Relaxed surfaces of Ru7AlTi6 (R-3)

Miller indices refer to the conventional cell with roughly a = 11.4 Å, c = 5.3 Å. A slab's termination, or an adsorbate's site, needn't be the most stable one. Unless it was free, the lattice is the bulk crystal's, which may come from another functional.

A (01-12) slab (5 Al, 35 Ru and 30 Ti atoms), relaxed in r2SCAN with the first 26 atoms held:
70
Lattice="6.8279 0 0 0 11.4244 0 0 0 27.8444" pbc="T T F"
Ru 3.41 8.178 11.728
Ti 0.008 2.414 11.768
Ru 4.764 0.821 12.086
Ti 1.412 6.526 12.067
Ru 6.162 4.891 12.465
Ti 2.686 10.611 12.484
Ti 4.09 3.298 12.783
Ru 0.688 8.959 12.822
Ti 5.452 7.313 13.148
Ru 2.062 1.644 13.19
Al 0 0 13.554
Ru 3.414 5.712 13.554
Ru 4.766 9.78 13.918
Ti 1.376 4.112 13.961
Ru 6.14 2.465 14.286
Ti 2.737 8.127 14.325
Ti 4.142 0.814 14.624
Ru 0.666 6.533 14.644
Ti 5.416 4.898 15.042
Ru 2.063 10.603 15.022
Ti 6.82 9.01 15.341
Ru 3.418 3.247 15.38
Ti 1.354 1.601 15.705
Ru 4.791 7.357 15.747
Ru 6.144 0 16.111
Al 2.73 5.712 16.111
Ru 0.625 4.952 7.623
Ti 5.483 3.328 7.829
Ti 6.803 7.335 8.184
Ru 3.432 1.753 8.276
Al 1.338 0.011 8.532
Ru 4.797 5.707 8.576
Ti 2.73 4.1 8.864
Ru 6.138 9.71 8.925
Ru 0.618 2.453 9.192
Ti 4.014 8.114 9.204
Ti 5.464 0.797 9.441
Ru 2.023 6.583 9.562
Ti 6.803 4.913 9.943
Ru 3.418 10.562 9.927
Ti 1.372 9.04 10.173
Ru 4.808 3.26 10.287
Ti 2.735 1.594 10.569
Ru 6.142 7.356 10.641
Ru 0.677 0.013 11.023
Al 4.098 5.717 11.026
Ru 2.054 4.064 11.374
Ti 5.478 9.82 11.367
Ru 0.66 4.08 16.479
Ti 4.105 9.823 16.526
Ti 5.469 2.409 16.887
Ru 2.038 8.164 16.854
Ru 3.408 0.827 17.185
Ti 0.032 6.515 17.202
Ru 4.773 4.897 17.551
Ti 1.296 10.616 17.657
Ti 2.73 3.313 17.899
Ru 6.199 8.972 17.947
Ru 0.723 1.615 18.286
Ti 4.136 7.341 18.308
Ru 2.091 5.783 18.675
Al 5.539 11.412 18.704
Ru 3.423 9.787 18.887
Ti 0.027 4.087 19.06
Ru 4.821 2.501 19.244
Ti 1.413 8.182 19.308
Ti 2.805 0.831 19.564
Ru 6.099 6.384 19.58
Ti 4.097 4.909 20.039
Ru 2.202 3.298 20.221

A (40-41) slab (5 Al, 35 Ru and 30 Ti atoms), relaxed in r2SCAN with the first 26 atoms held:
70
Lattice="9.6613 0 0 2.9067 9.2137 0 0 0 25.6902" pbc="T T F"
Ti 3.879 8.917 10.772
Ru 10.635 4.74 10.986
Ti 7.707 0.552 11.139
Ru 7.727 5.665 11.302
Ti 4.84 1.564 11.465
Ru 4.819 6.59 11.617
Ti 1.914 2.412 11.832
Ru 11.603 7.488 11.957
Ti 8.638 3.339 12.103
Ru 8.69 8.41 12.275
Al 5.793 4.247 12.422
Ru 2.895 0.083 12.57
Ti 2.948 5.155 12.742
Ru 9.644 1.005 12.888
Ti 9.671 6.081 13.013
Ru 6.766 1.903 13.227
Ti 6.745 6.929 13.38
Ru 3.858 2.829 13.543
Ti 3.878 7.941 13.706
Ru 10.612 3.754 13.858
Ti 10.613 8.79 14.073
Ru 7.734 4.652 14.198
Ti 4.769 0.502 14.344
Ru 4.822 5.574 14.516
Al 1.924 1.41 14.663
Ru 11.594 6.461 14.811
Ti 9.7 7.959 7.552
Ru 6.786 3.978 7.691
Ti 6.675 8.868 7.725
Ru 3.787 4.796 7.989
Al 0.92 0.607 8.052
Ru 10.658 5.746 8.23
Ti 7.747 1.745 8.305
Ru 7.746 6.814 8.43
Ti 4.836 2.628 8.544
Ru 4.864 7.663 8.801
Ti 1.945 3.421 8.858
Ru 11.545 8.568 9.061
Ti 8.735 4.456 9.168
Ru 5.782 0.246 9.3
Ti 5.784 5.271 9.557
Ru 2.901 1.153 9.668
Ti 2.832 6.21 9.829
Ru 9.641 2.063 9.988
Al 9.656 7.091 10.235
Ru 6.758 2.912 10.335
Ti 6.793 7.985 10.525
Ru 3.85 3.83 10.656
Ti 8.754 2.344 14.98
Ru 8.691 7.393 15.117
Ti 5.805 3.26 15.233
Ru 5.813 8.289 15.438
Ti 2.868 4.089 15.68
Ru 2.905 9.186 15.818
Ti 9.686 5.083 15.999
Ru 6.749 0.903 16.151
Ti 6.752 5.946 16.336
Ru 3.89 1.743 16.44
Ti 3.788 6.893 16.663
Ru 0.907 2.606 16.757
Al 10.629 7.768 16.877
Ru 7.673 3.522 17.061
Ti 7.786 8.583 17.222
Ru 4.822 4.456 17.262
Ti 2.025 0.407 17.445
Ru 1.974 5.397 17.496
Ti 8.729 1.44 17.755
Ru 8.682 6.311 17.803
Ti 5.717 2.374 18.032
Ru 5.771 7.364 18.104

A (4-3-11) slab (5 Al, 35 Ru and 30 Ti atoms), relaxed in r2SCAN with the first 26 atoms held:
70
Lattice="7.4809 0 0 -1.2557 10.9451 0 0 0 27.0669" pbc="T T F"
Ti 2.524 9.658 11.297
Ru 4.996 5.268 11.503
Ti -0.014 0.807 11.655
Ru 1.241 7.393 11.841
Al 3.74 2.981 12.032
Ru 4.985 9.514 12.223
Ti 0.014 5.155 12.408
Ru 2.485 0.694 12.56
Ti 3.701 7.249 12.767
Ru 6.25 2.842 12.909
Ti 0.027 9.34 13.092
Ru 2.491 4.972 13.25
Ti 4.956 0.605 13.408
Ru 6.214 7.102 13.59
Ti 1.282 2.695 13.733
Ru 2.498 9.25 13.94
Ti 4.969 4.789 14.092
Ru -0.002 0.43 14.277
Al 1.242 6.963 14.468
Ru 3.742 2.551 14.659
Ti 4.997 9.137 14.844
Ru -0.013 4.676 14.996
Ti 2.458 0.286 15.203
Ru 3.752 6.824 15.346
Ti 6.265 2.377 15.528
Ru -0.007 8.954 15.686
Ru 2.498 1.588 7.614
Ru 6.206 3.6 7.913
Ti -0.024 10.263 8.026
Ru 2.536 5.696 8.221
Ti 5.007 1.4 8.298
Ti 1.225 3.534 8.6
Ru 6.305 7.963 8.553
Ru 2.372 10.04 8.841
Ti 4.979 5.662 8.931
Ru -0.001 1.239 9.103
Ti 1.248 7.743 9.221
Ru 3.762 3.4 9.446
Al 4.953 9.918 9.574
Ru 0.011 5.529 9.771
Ti 2.523 1.167 9.968
Ru 3.724 7.677 10.114
Ti 6.214 3.282 10.306
Ru -0.016 9.827 10.494
Ti 2.511 5.375 10.622
Ru 5.007 0.988 10.804
Ti 6.203 7.568 10.94
Ru 1.236 3.125 11.157
Ti 2.463 4.583 15.862
Ru 4.996 0.13 16.044
Ti 6.272 6.688 16.196
Ru 1.261 2.262 16.379
Ti 2.469 8.758 16.561
Ru 4.975 4.424 16.658
Al -1.233 10.928 16.908
Ru 1.235 6.537 17.042
Ti 3.77 2.153 17.385
Ru 4.958 8.692 17.418
Ti -0.087 4.234 17.667
Ru 1.295 10.861 17.737
Ru 6.25 1.996 18.031
Ti 3.797 6.396 18.036
Ti -0.053 8.667 18.311
Ru 2.447 4.139 18.355
Ti 3.879 10.703 18.52
Ru 6.339 6.273 18.68
Ti 1.238 1.801 18.813
Ru 2.325 8.279 18.962
Al 4.977 4 19.192
Ti 1.212 6.104 19.477

A (13-41) slab (10 Al, 70 Ru and 60 Ti atoms), relaxed in r2SCAN:
140
Lattice="11.0169 0 0 -1.7054 14.8643 0 0 0 26.8814" pbc="T T F"
Ru 8.884 1.056 7.624
Ti 0.831 5.092 7.718
Ti -0.004 12.564 7.702
Ru 4.679 1.803 7.918
Ru 3.818 9.184 7.912
Ti 7.66 5.777 8.028
Ti 6.9 13.498 7.972
Ru 0.365 2.601 8.232
Ru -0.403 10.027 8.241
Ti 3.465 6.626 8.329
Ti 2.617 14.096 8.332
Ru 7.248 3.453 8.535
Al 0.03 0.009 8.6
Al -0.849 7.447 8.606
Ru 6.341 10.804 8.575
Ru 2.86 4.203 8.74
Ru 2.019 11.673 8.713
Ti 6.786 0.829 8.894
Ti 5.89 8.287 8.924
Ti 2.501 1.555 9.148
Ru 9.759 4.928 9.108
Ru 8.907 12.348 9.094
Ti 1.651 8.964 9.152
Ru 5.513 5.72 9.409
Ru 4.687 13.181 9.382
Ti 8.492 9.728 9.48
Ti 9.355 2.326 9.625
Ru 1.279 6.421 9.771
Ru 0.424 13.87 9.755
Ti 5.034 3.14 9.901
Ti 4.164 10.588 9.898
Ru 8.025 7.164 10.113
Ru 7.211 14.612 10.171
Ti 0.038 11.263 10.337
Ti 0.899 3.84 10.366
Ru 4.659 0.542 10.5
Ru 3.811 7.967 10.49
Ti 7.62 4.576 10.734
Ti 6.774 11.997 10.662
Ru 0.437 1.294 10.877
Ru -0.436 8.712 10.854
Al 3.386 5.396 11.024
Al 2.532 12.835 11.009
Ru 7.194 2.052 11.192
Ru 6.346 9.468 11.158
Ti 10.159 6.197 11.332
Ti 9.307 13.625 11.334
Ru 2.968 2.815 11.525
Ru 2.105 10.242 11.509
Ti 5.889 6.911 11.682
Ti 5.038 14.348 11.665
Ru 8.9 11.035 11.848
Ru 9.757 3.618 11.899
Ti 2.59 0.274 12.032
Ti 1.727 7.701 12.032
Ru 5.506 4.385 12.235
Ru 4.652 11.817 12.203
Ti 9.293 1.098 12.441
Ti 8.437 8.529 12.392
Ru 1.264 5.162 12.599
Ru 0.407 12.597 12.582
Ti 4.278 9.284 12.744
Ti 5.134 1.858 12.764
Ru 8.061 5.954 12.932
Ru 7.205 13.381 12.916
Ti 0.001 10.002 13.13
Ti 0.864 2.573 13.155
Ru 3.809 6.713 13.27
Ru 2.958 14.144 13.266
Al 6.777 10.804 13.417
Al 7.628 3.38 13.464
Ru 0.43 0.041 13.615
Ru -0.421 7.472 13.611
Ti 2.524 11.612 13.727
Ti 3.387 4.183 13.751
Ru 6.344 8.23 13.95
Ru 7.2 0.804 13.965
Ti 10.127 4.901 14.138
Ti 9.271 12.326 14.118
Ru 2.981 1.588 14.299
Ru 2.124 9.022 14.283
Ti 5.112 13.086 14.44
Ti 5.968 5.656 14.49
Ru 8.899 9.799 14.646
Ru 9.753 2.368 14.678
Ti 1.661 6.484 14.849
Ti 0.798 13.911 14.849
Ru 5.505 3.15 15.034
Ru 4.648 10.567 14.982
Ti 8.516 7.274 15.2
Ti 7.661 14.701 15.217
Ru 1.283 3.942 15.373
Ru 0.42 11.37 15.356
Ti 5.098 0.56 15.548
Ti 4.246 7.987 15.549
Ru 8.059 4.717 15.724
Ru 7.211 12.133 15.69
Al 0.856 1.35 15.872
Al 0.002 8.789 15.857
Ru 3.824 5.472 16.027
Ru 2.951 12.891 16.004
Ti 6.785 9.609 16.147
Ti 7.631 2.188 16.219
Ru -0.423 6.218 16.391
Ru -1.271 13.643 16.381
Ti 3.35 2.922 16.544
Ti 2.489 10.345 16.515
Ru 5.488 14.437 16.71
Ru 6.38 7.021 16.768
Ti 10.241 3.597 16.984
Ti 9.371 11.044 16.981
Ru 2.964 0.314 17.127
Ru 2.109 7.764 17.11
Ti 5.05 11.859 17.257
Ti 5.913 4.457 17.402
Ru 9.718 1.004 17.499
Ru 8.892 8.465 17.473
Ti 1.737 5.221 17.729
Ti 0.887 12.63 17.733
Ru 5.498 1.837 17.787
Ru 4.646 9.257 17.773
Ti 8.515 5.898 17.958
Ti 7.619 13.355 17.987
Ru 0.528 9.982 18.141
Ru 1.369 2.512 18.168
Ru 8.064 3.38 18.306
Al 4.237 6.737 18.276
Ru 7.157 10.731 18.346
Al 3.358 14.176 18.281
Ti 0.771 0.088 18.549
Ru 3.791 4.158 18.64
Ti -0.077 7.559 18.552
Ru 3.023 11.584 18.649
Ti 7.505 0.686 18.909
Ti 6.745 8.408 18.853
Ru -0.43 5.001 18.969
Ru -1.291 12.381 18.964
Ti 3.392 1.621 19.179
Ti 2.558 9.093 19.163
Ru 5.521 13.129 19.257
